Relaxed structures: GaP0.6875Sb0.3125/In0.3125Ga0.6875As on In0.3125Ga0.6875As(001)

Each layer is strained to the substrate's lattice, and an alloy is one quasirandom cell.

Bulk GaP0.6875Sb0.3125, strained in its (001) plane (16 Ga, 11 P and 5 Sb atoms), relaxed in r2SCAN+rVV10:
32
Lattice="8.184 0 0 0 8.184 0 0 0 11.0223" pbc="T T T"
Ga 0.171 0.135 0.721
Ga 0.013 3.966 0.8
Ga 3.894 0 0.852
Ga 4.098 4.076 0.922
Sb 6.151 0.012 2.147
P 2.002 0.026 2.21
P 2.031 4.066 2.177
P 6.164 4.058 2.188
Ga 2.04 2.042 3.499
Ga 2.017 6.142 3.47
Ga 6.138 2.157 3.609
Ga 6.16 6.009 3.574
P 0.034 2.053 4.823
P 4.052 2.055 4.82
P 0.034 6.128 4.821
P 4.054 6.128 4.819
Ga 0.014 0.002 6.123
Ga 4.081 0.029 6.148
Ga 0.128 4.091 6.063
Ga 3.944 4.071 6.092
P 2.025 0.017 7.455
P 6.168 0.042 7.455
P 2.015 4.066 7.452
Sb 6.149 4.084 7.5
Ga 2.038 6.114 8.678
Ga 1.937 2.062 8.807
Ga 6.14 6.316 8.841
Ga 6.293 1.907 8.959
P 0.069 2.043 10.332
Sb 4.066 2.038 10.331
Sb 0.051 6.142 10.331
Sb 4.037 6.133 10.334

A superlattice of the two layers (24 As, 39 Ga, 9 In, 18 P and 6 Sb atoms), relaxed in r2SCAN:
96
Lattice="8.184 0 0 0 8.184 0 0 0 33.9092" pbc="T T T"
Ga 0.157 8.167 0.69
Ga 3.936 8.166 0.724
Ga 0.038 4.112 0.871
Ga 4.065 4.112 0.877
P 2.042 8.162 2.127
Sb 6.142 8.179 2.109
P 2.052 4.116 2.201
P 6.138 4.104 2.166
Ga 2.044 2.024 3.429
Ga 6.138 2.167 3.546
Ga 2.053 6.161 3.481
Ga 6.131 6.023 3.58
P 0.036 2.05 4.768
P 4.053 2.05 4.777
P 0.034 6.14 4.793
P 4.057 6.137 4.851
Ga 0.13 4.089 6.024
Ga 0.01 0.009 6.093
Ga 4.083 0.042 6.14
Ga 3.943 4.056 6.083
P 2.018 0.024 7.433
P 6.172 0.046 7.438
P 2.005 4.062 7.437
Sb 6.159 4.074 7.486
Ga 2.03 6.121 8.663
Ga 1.928 2.055 8.794
Ga 6.144 6.318 8.824
Ga 6.298 1.897 8.951
P 0.067 2.022 10.329
Sb 4.062 2.026 10.308
Sb 4.035 6.143 10.315
Sb 0.049 6.156 10.333
Ga 0.17 0.138 11.787
Ga 0.007 3.954 11.787
Ga 3.882 0.002 11.876
Ga 4.098 4.07 11.903
P 2.028 4.053 13.144
Sb 6.125 0.018 13.198
P 6.161 4.045 13.167
P 2.019 0.033 13.282
Ga 2.022 6.081 14.469
Ga 2.053 2.1 14.551
Ga 6.112 2.187 14.643
Ga 6.149 5.972 14.569
P 0.017 2.083 15.833
P 4.047 6.001 15.816
P 0.033 6.087 15.788
P 4.057 2.178 15.915
In 4.061 8.153 17.241
Ga 4.029 4.123 17.304
In 0.03 8.162 17.259
In 0.057 4.103 17.351
As 6.031 4.185 18.731
As 6.133 8.09 18.797
As 2.052 0 18.916
As 2.148 4.094 18.904
In 6.117 2.063 20.248
Ga 6.117 6.122 20.223
Ga 2.072 2.047 20.304
Ga 2.063 6.138 20.291
As 8.155 6.127 21.638
As 0.079 2.051 21.745
As 4.118 6.143 21.667
As 4.016 2.04 21.784
Ga 4.097 4.126 23.091
Ga 8.18 4.122 23.083
Ga 4.098 8.148 23.1
Ga 8.177 8.149 23.091
As 2.046 4.191 24.435
As 6.124 0.002 24.517
As 6.138 4.092 24.496
As 2.056 8.083 24.458
In 2.067 2.058 25.933
Ga 6.12 2.058 25.923
Ga 2.061 6.123 25.908
Ga 6.125 6.129 25.908
As 0.009 6.144 27.247
As 4.084 6.062 27.328
As 8.082 2.033 27.366
As 4.196 2.134 27.453
Ga 4.112 4.14 28.875
In 8.171 4.129 28.885
In 0.01 8.14 28.922
In 4.093 8.148 28.916
As 2.144 4.095 30.366
As 6.044 4.211 30.387
As 2.054 0.006 30.548
As 6.142 8.065 30.503
Ga 2.067 6.076 31.841
Ga 2.076 2.116 31.85
In 6.123 2.075 31.89
Ga 6.122 6.108 31.934
As 0.121 2.104 33.334
As 0.04 6.08 33.265
As 4.056 6.098 33.3
As 3.98 2.087 33.373
